Relaxed structures from a DFT study of a Si dangling bond (backed by three C) near the interface of Al2O3 on 4H-SiC(0001)

They can include metastable forms and reference structures, such as a clean host or a free molecule. Learned potentials proposed many of the starting structures, and made any amorphous part.

A reaction's end (Al50C75H5O81Si75, charge +1), relaxed in r2SCAN:
286
Lattice="11.0974 0 0 -0.4268 11.0892 0 0.2194 0.2714 24.2736" pbc="T T T"
C 8.166 0.785 0.121
C 10.314 3.067 0.221
C 7.303 3.734 0.211
C 4.269 4.426 0.173
C 6.472 6.644 0.222
C 0.426 8.196 0.205
C 5.573 9.616 0.178
C 0.045 0.079 0.293
C 5.162 1.505 0.313
C 3.417 7.5 0.276
C 8.665 8.902 0.258
C 2.576 10.464 0.285
C 2.201 2.324 0.375
C 1.28 5.223 0.374
C 9.448 5.967 0.426
Si 6.473 0.253 0.799
Si 8.594 2.509 0.787
Si 5.596 3.259 0.836
Si 4.728 6.177 0.76
Si 6.879 8.389 0.785
Si 0.446 1.828 0.881
Si 7.719 5.437 0.897
Si 1.691 7.004 0.863
Si 3.91 9.195 0.897
Si 0.861 9.885 0.881
Si 8.988 10.671 0.852
Si 3.479 1.06 0.98
Si 2.626 4.043 0.997
Si 10.693 4.728 1.049
Si 9.903 7.688 0.984
C 6.458 0.286 2.724
C 8.589 2.511 2.725
C 5.592 3.259 2.747
C 4.725 6.215 2.703
C 6.895 8.429 2.712
C 3.461 1.049 2.826
C 0.48 1.793 2.78
C 2.606 4.015 2.847
C 7.722 5.461 2.786
C 1.739 6.959 2.775
C 9.871 7.697 2.842
C 3.878 9.194 2.776
C 0.902 9.916 2.778
C 9.013 10.658 2.756
C 10.708 4.73 2.883
Si 1.745 0.548 3.415
Si 9.858 1.293 3.39
Si 6.881 2.019 3.358
Si 3.903 2.78 3.429
Si 8.985 4.225 3.427
Si 6.007 4.987 3.381
Si 3.037 5.751 3.409
Si 8.149 7.194 3.4
Si 5.175 7.937 3.351
Si 2.174 8.683 3.409
Si 10.288 9.431 3.414
Si 7.306 10.152 3.372
Si 4.333 10.9 3.406
Si 0.9 3.5 3.458
Si 0.05 6.468 3.456
C 1.75 0.548 5.312
C 9.862 1.294 5.3
C 6.874 2.023 5.273
C 3.894 2.771 5.315
C 0.903 3.499 5.342
C 8.998 4.239 5.317
C 6.012 4.99 5.285
C 3.036 5.736 5.306
C 0.05 6.464 5.335
C 8.15 7.202 5.297
C 5.168 7.941 5.266
C 2.177 8.683 5.312
C 10.29 9.432 5.31
C 7.303 10.155 5.282
C 4.318 10.899 5.296
Si 6.45 0.299 5.904
Si 3.465 1.042 5.918
Si 0.471 1.773 5.937
Si 8.57 2.518 5.92
Si 5.606 3.265 5.914
Si 2.615 4.007 5.932
Si 10.711 4.736 5.94
Si 7.72 5.479 5.919
Si 4.744 6.223 5.918
Si 1.757 6.957 5.941
Si 9.858 7.7 5.922
Si 6.869 8.432 5.91
Si 3.892 9.172 5.915
Si 0.898 9.914 5.934
Si 9.006 10.658 5.915
C 6.439 0.295 7.794
C 3.464 1.043 7.806
C 0.475 1.77 7.845
C 8.567 2.52 7.815
C 5.609 3.269 7.807
C 2.615 4.004 7.82
C 10.715 4.736 7.826
C 7.732 5.486 7.807
C 4.745 6.224 7.813
C 1.758 6.949 7.828
C 9.86 7.703 7.805
C 6.866 8.433 7.803
C 3.887 9.172 7.814
C 0.897 9.91 7.847
C 9.002 10.659 7.823
Si 8.124 0.797 8.425
Si 5.175 1.543 8.421
Si 2.204 2.28 8.438
Si 10.273 3.011 8.432
Si 4.328 4.498 8.439
Si 9.434 5.984 8.444
Si 0.47 8.165 8.448
Si 8.568 8.919 8.428
Si 2.62 10.414 8.448
Si 10.706 11.135 8.423
Si 7.307 3.779 8.456
Si 1.329 5.223 8.457
Si 6.454 6.706 8.453
Si 3.465 7.448 8.454
Si 5.594 9.661 8.452
C 8.095 0.796 10.319
C 5.173 1.556 10.295
C 2.227 2.296 10.347
C 10.263 3 10.315
C 4.335 4.493 10.338
C 9.453 6.007 10.319
C 6.463 6.699 10.342
C 0.484 8.145 10.341
C 8.564 8.918 10.31
C 7.322 3.798 10.377
C 1.33 5.201 10.366
C 3.458 7.442 10.357
C 5.592 9.654 10.361
C 2.638 10.421 10.352
C 10.761 11.124 10.398
Si 0.518 1.871 10.891
Si 8.548 2.51 10.91
Si 5.621 3.27 10.935
Si 10.688 4.744 10.948
Si 0.992 9.814 10.947
Si 8.851 10.618 10.902
Si 6.381 0.297 10.98
Si 3.498 1.066 10.966
Si 2.641 4.019 10.955
Si 7.783 5.542 11.041
Si 4.765 6.218 10.955
Si 1.761 6.907 10.976
Si 9.86 7.717 10.973
Si 6.856 8.407 11.001
Si 3.897 9.156 10.967
H 10.551 11.136 11.49
H 0.525 1.774 12.363
H 4.736 6.193 12.446
O 10.578 4.67 12.529
O 9.036 10.752 12.521
O 6.179 0.346 12.609
O 3.627 1.148 12.638
O 8.429 2.427 12.565
O 5.601 3.192 12.605
O 2.773 4.018 12.634
O 1.836 6.865 12.638
O 9.746 7.905 12.622
O 6.91 8.295 12.598
O 3.774 9.253 12.615
O 0.918 9.655 12.583
O 7.999 5.712 12.67
Al 4.254 10.824 13.49
Al 3.997 2.898 13.581
Al 8.098 7.427 13.571
Al 9.359 4.125 13.678
Al 2.014 8.478 13.699
Al 10.178 9.396 13.735
Al 9.553 1.058 13.765
Al 6.897 2.368 13.765
Al 2.554 5.43 13.944
O 10.331 2.627 14.126
O 10.511 11.118 14.34
O 7.958 1.027 14.612
O 5.136 1.94 14.639
O 7.741 3.776 14.589
O 8.687 8.916 14.623
O 2.709 10.153 14.593
O 3.933 4.398 14.737
O 2.879 7.094 14.736
O 0.466 8.734 14.782
O 2.047 1.726 14.851
Al 1.113 11.101 14.88
O 1.258 4.576 14.96
Al 0.706 2.832 15.058
O 9.76 5.248 15.053
O 5.161 10.445 15.128
O 7.608 6.825 15.241
Al 7.924 5.14 15.742
Al 6.68 11.178 15.788
Al 0.131 5.511 15.991
Al 3.829 9.621 16.07
Al 8.136 8.386 16.235
Al 4.742 1.401 16.262
Al 4.445 4.414 16.426
Al 2.843 7.175 16.5
O 10.954 2.399 16.62
O 0.982 6.897 16.648
Al 0.373 8.621 16.622
O 0.581 10.713 16.603
O 6.242 4.39 16.753
O 4.529 8.011 16.829
O 2.308 8.901 16.84
O 6.403 1.389 16.894
O 7.363 10.014 16.904
O 3.47 11.135 17.009
O 4.056 2.795 17.143
O 9.699 8.463 17.148
O 8.887 5.071 17.318
O 3.256 5.546 17.27
Al 0.231 0.973 17.587
O 0.345 4.708 17.638
Al 6.852 2.954 17.703
O 7.286 7.445 17.717
Al 10.036 3.577 17.751
Al 1.92 10.464 17.846
O 8.532 2.631 18.093
Al 5.624 7.781 18.215
O 1.855 1.118 18.372
Al 1.876 5.184 18.417
Al 8.642 6.482 18.367
O 9.654 11.217 18.541
Al 3.285 2.136 18.592
O 0.576 9.08 18.605
Al 7.115 10.314 18.69
O 5.536 9.486 18.889
Al 9.893 9.089 18.982
O 10.653 2.591 19.208
O 2.38 3.574 19.21
O 2.69 10.01 19.34
Al 9.147 1.457 19.402
O 6.157 3.464 19.357
O 9.823 7.246 19.422
O 4.603 1.192 19.471
O 5.353 6.462 19.518
O 7.367 0.815 19.551
O 8.177 9.296 19.613
O 1.688 6.451 19.681
Al 4.301 10.472 19.676
O 8.131 5.51 19.767
Al 1.778 8.431 19.828
Al 6.47 5.12 19.948
Al 1.015 2.841 20.114
Al 5.917 2.05 20.457
O 3.38 8.142 20.601
Al 9.432 6.29 20.926
O 10.2 9.706 20.942
O 1.519 1.367 21.037
Al 4.418 6.899 21.064
O 9.619 1.169 21.199
O 0.667 4.186 21.18
Al 1.501 5.818 21.427
Al 8.512 9.186 21.409
O 4.508 10.337 21.439
Al 11.156 0.264 21.488
O 1.361 9.1 21.515
O 4.42 2.558 21.601
O 3.415 5.474 21.6
O 11.022 6.849 21.736
O 8.28 7.397 21.715
O 7.203 2.34 21.791
O 6.44 5.147 21.785
O 5.725 7.885 21.855
O 9.246 4.691 22.017
Al 3.02 9.336 22.041
O 7.268 10.364 21.966
Al 2.983 1.441 22.126
Al 8.26 0.946 22.38
Al 7.654 3.958 22.518
Al -0.007 8.525 22.527
Al 5.751 9.604 22.484
Al 3.933 4.067 22.612
Al 6.879 6.787 22.567
Al 10.84 4.198 22.732
O 2.749 10.96 23.036
O 0.385 0.357 23.142
O 3.509 8.037 23.121
O 9.365 9.152 23.116
O 2.598 2.818 23.174
O 1.224 5.252 23.218
H 5.355 1.767 23.492
H 9.722 6.287 23.612

A reaction's end (Al50C75H5O81Si75, charge +1), relaxed in HSE06:
286
Lattice="11.0974 0 0 -0.4268 11.0892 0 0.2194 0.2714 24.2736" pbc="T T T"
C 8.168 0.787 0.128
C 10.316 3.072 0.229
C 7.305 3.735 0.221
C 4.273 4.427 0.186
C 6.477 6.645 0.231
C 0.428 8.198 0.212
C 5.578 9.617 0.188
C 0.047 0.081 0.292
C 5.165 1.507 0.325
C 3.42 7.506 0.279
C 8.67 8.902 0.256
C 2.579 10.469 0.276
C 2.206 2.326 0.376
C 1.28 5.223 0.368
C 9.451 5.968 0.434
Si 6.476 0.255 0.809
Si 8.597 2.51 0.797
Si 4.73 6.181 0.77
Si 6.886 8.391 0.794
Si 0.45 1.83 0.886
Si 5.599 3.259 0.851
Si 7.722 5.438 0.908
Si 1.694 7.003 0.867
Si 3.912 9.2 0.904
Si 0.865 9.889 0.886
Si 8.991 10.671 0.859
Si 3.481 1.061 0.989
Si 2.626 4.045 1.005
Si 9.905 7.689 0.991
Si 10.697 4.729 1.058
C 6.463 0.288 2.732
C 8.594 2.512 2.733
C 4.729 6.215 2.71
C 6.9 8.429 2.716
C 3.465 1.048 2.835
C 0.484 1.794 2.784
C 5.598 3.259 2.759
C 7.726 5.46 2.796
C 1.743 6.957 2.777
C 9.875 7.696 2.848
C 3.884 9.196 2.78
C 0.908 9.916 2.78
C 9.015 10.659 2.76
C 2.61 4.015 2.853
C 10.711 4.731 2.892
Si 1.748 0.549 3.419
Si 9.863 1.294 3.395
Si 6.889 2.019 3.37
Si 3.907 2.78 3.435
Si 8.99 4.224 3.435
Si 6.011 4.987 3.388
Si 3.041 5.75 3.413
Si 8.153 7.194 3.405
Si 5.179 7.939 3.355
Si 2.181 8.682 3.406
Si 10.293 9.432 3.414
Si 7.309 10.152 3.376
Si 4.338 10.901 3.412
Si 0.904 3.501 3.462
Si 0.054 6.468 3.46
C 1.754 0.549 5.314
C 9.867 1.294 5.303
C 6.885 2.023 5.289
C 3.9 2.769 5.32
C 0.908 3.501 5.343
C 9.004 4.236 5.328
C 6.016 4.988 5.289
C 3.041 5.734 5.309
C 0.054 6.463 5.341
C 8.153 7.202 5.3
C 5.173 7.939 5.269
C 2.186 8.679 5.301
C 10.295 9.432 5.304
C 7.306 10.152 5.279
C 4.324 10.899 5.3
Si 6.457 0.295 5.91
Si 3.469 1.039 5.92
Si 0.475 1.776 5.938
Si 8.584 2.515 5.936
Si 5.611 3.263 5.918
Si 2.621 4.005 5.932
Si 10.717 4.734 5.941
Si 7.722 5.479 5.918
Si 4.748 6.223 5.92
Si 1.764 6.959 5.936
Si 9.861 7.705 5.918
Si 6.873 8.432 5.913
Si 3.897 9.171 5.915
Si 0.908 9.908 5.922
Si 9.007 10.654 5.911
C 6.447 0.291 7.798
C 3.469 1.038 7.806
C 0.481 1.775 7.843
C 5.615 3.265 7.808
C 2.62 3.999 7.822
C 10.721 4.737 7.844
C 7.733 5.484 7.805
C 4.749 6.22 7.814
C 1.764 6.95 7.822
C 9.864 7.709 7.798
C 6.869 8.431 7.805
C 3.89 9.172 7.813
C 0.912 9.899 7.808
C 9.004 10.654 7.8
C 8.59 2.52 7.854
Si 8.138 0.776 8.438
Si 5.18 1.534 8.421
Si 2.207 2.271 8.437
Si 10.306 3.013 8.434
Si 4.331 4.493 8.438
Si 1.344 5.23 8.443
Si 9.43 5.998 8.422
Si 3.469 7.449 8.448
Si 0.475 8.173 8.439
Si 8.572 8.929 8.431
Si 2.613 10.407 8.446
Si 10.721 11.112 8.419
Si 7.308 3.779 8.457
Si 6.457 6.706 8.453
Si 5.595 9.656 8.455
C 8.099 0.755 10.331
C 5.178 1.544 10.294
C 2.206 2.27 10.346
C 4.317 4.482 10.334
C 9.429 6.032 10.295
C 6.461 6.692 10.342
C 3.458 7.439 10.346
C 0.481 8.147 10.334
C 8.56 8.938 10.31
C 10.722 11.063 10.298
C 10.256 2.929 10.39
C 7.308 3.797 10.37
C 1.337 5.21 10.353
C 5.579 9.639 10.361
C 2.608 10.416 10.353
Si 0.54 1.645 10.873
Si 8.469 2.462 10.902
Si 5.604 3.26 10.928
Si 10.707 4.898 10.917
Si 4.757 6.213 10.945
Si 0.914 9.851 10.947
Si 8.984 10.645 10.911
Si 6.385 0.271 10.981
Si 3.5 1.052 10.96
Si 2.624 3.994 10.955
Si 7.772 5.535 11.04
Si 1.767 6.932 10.967
Si 9.847 7.753 10.957
Si 6.866 8.41 10.996
Si 3.874 9.158 10.959
H 10.522 3.191 11.451
H 0.53 1.659 12.348
H 4.727 6.187 12.435
O 10.565 4.655 12.48
O 9.073 10.748 12.538
O 6.159 0.318 12.604
O 3.628 1.152 12.632
O 8.392 2.44 12.552
O 5.593 3.191 12.596
O 2.764 4.013 12.629
O 1.828 6.871 12.624
O 9.745 7.902 12.607
O 6.915 8.263 12.59
O 3.743 9.248 12.608
O 0.879 9.666 12.585
O 8.034 5.681 12.665
Al 4.235 10.817 13.482
Al 3.997 2.896 13.572
Al 8.12 7.438 13.569
Al 9.32 4.15 13.659
Al 2.003 8.492 13.684
Al 10.175 9.443 13.698
Al 9.553 1.047 13.761
Al 6.887 2.378 13.774
Al 2.55 5.424 13.946
O 10.319 2.641 14.073
O 10.485 11.136 14.397
O 7.949 1.037 14.603
O 5.139 1.96 14.64
O 7.731 3.786 14.589
O 8.704 8.91 14.614
O 2.71 10.154 14.592
O 3.923 4.393 14.731
O 2.866 7.089 14.724
O 2.02 1.705 14.85
O 0.47 8.779 14.777
O 1.245 4.562 14.941
Al 1.093 11.076 14.89
Al 0.683 2.814 15.038
O 9.761 5.243 15.036
O 5.141 10.475 15.14
O 7.623 6.827 15.234
Al 7.931 5.147 15.742
Al 6.678 11.188 15.784
Al 0.129 5.499 15.983
Al 3.814 9.627 16.075
Al 8.148 8.392 16.226
Al 4.745 1.386 16.254
Al 4.439 4.4 16.421
Al 2.831 7.173 16.486
O 10.935 2.396 16.607
O 0.967 6.899 16.62
Al 0.37 8.628 16.61
O 0.579 10.705 16.623
O 6.235 4.385 16.756
O 4.517 8.016 16.829
O 2.298 8.897 16.838
O 6.405 1.393 16.893
O 7.362 10.019 16.893
O 3.461 11.136 17.02
O 4.056 2.782 17.14
O 9.702 8.465 17.152
O 8.899 5.084 17.31
O 3.247 5.541 17.259
Al 0.227 0.976 17.586
O 0.351 4.703 17.628
Al 6.847 2.954 17.71
Al 10.039 3.576 17.748
O 7.286 7.451 17.708
Al 1.911 10.455 17.86
O 8.531 2.647 18.103
Al 5.624 7.788 18.207
O 1.847 1.111 18.385
Al 1.88 5.171 18.416
Al 8.641 6.491 18.363
O 9.648 11.224 18.538
Al 3.283 2.12 18.585
O 0.578 9.075 18.619
Al 7.125 10.316 18.684
O 5.544 9.49 18.887
Al 9.895 9.084 18.982
O 10.658 2.591 19.203
O 2.379 3.561 19.206
O 2.698 9.994 19.343
Al 9.147 1.458 19.401
O 6.157 3.469 19.365
O 9.818 7.25 19.425
O 7.373 0.817 19.545
O 4.602 1.19 19.483
O 5.358 6.467 19.518
O 8.186 9.305 19.615
O 1.692 6.435 19.682
Al 4.306 10.468 19.681
O 8.132 5.518 19.762
Al 1.777 8.426 19.841
Al 6.475 5.126 19.952
Al 1.016 2.835 20.117
Al 5.911 2.059 20.464
O 3.372 8.129 20.618
Al 9.428 6.296 20.927
O 10.202 9.705 20.962
O 1.516 1.369 21.056
Al 4.422 6.893 21.066
O 9.616 1.169 21.202
O 0.67 4.176 21.192
Al 1.502 5.809 21.428
Al 8.513 9.189 21.414
O 4.505 10.324 21.444
Al 11.15 0.266 21.502
O 1.364 9.095 21.525
O 4.416 2.556 21.614
O 3.419 5.471 21.611
O 11.022 6.844 21.737
O 8.277 7.402 21.715
O 7.201 2.342 21.794
O 6.447 5.149 21.787
O 5.723 7.876 21.863
O 9.244 4.698 22.02
O 7.264 10.362 21.973
Al 2.983 1.441 22.14
Al 3.022 9.327 22.05
Al 8.256 0.945 22.383
Al 7.656 3.959 22.526
Al -0.011 8.526 22.532
Al 5.748 9.596 22.494
Al 3.937 4.065 22.626
Al 6.884 6.786 22.575
Al 10.836 4.214 22.741
O 3.526 8.053 23.143
O 9.357 9.141 23.132
O 2.755 10.961 23.052
O 0.376 0.344 23.154
O 2.609 2.812 23.197
O 1.223 5.257 23.229
H 5.358 1.775 23.506
H 9.722 6.285 23.62
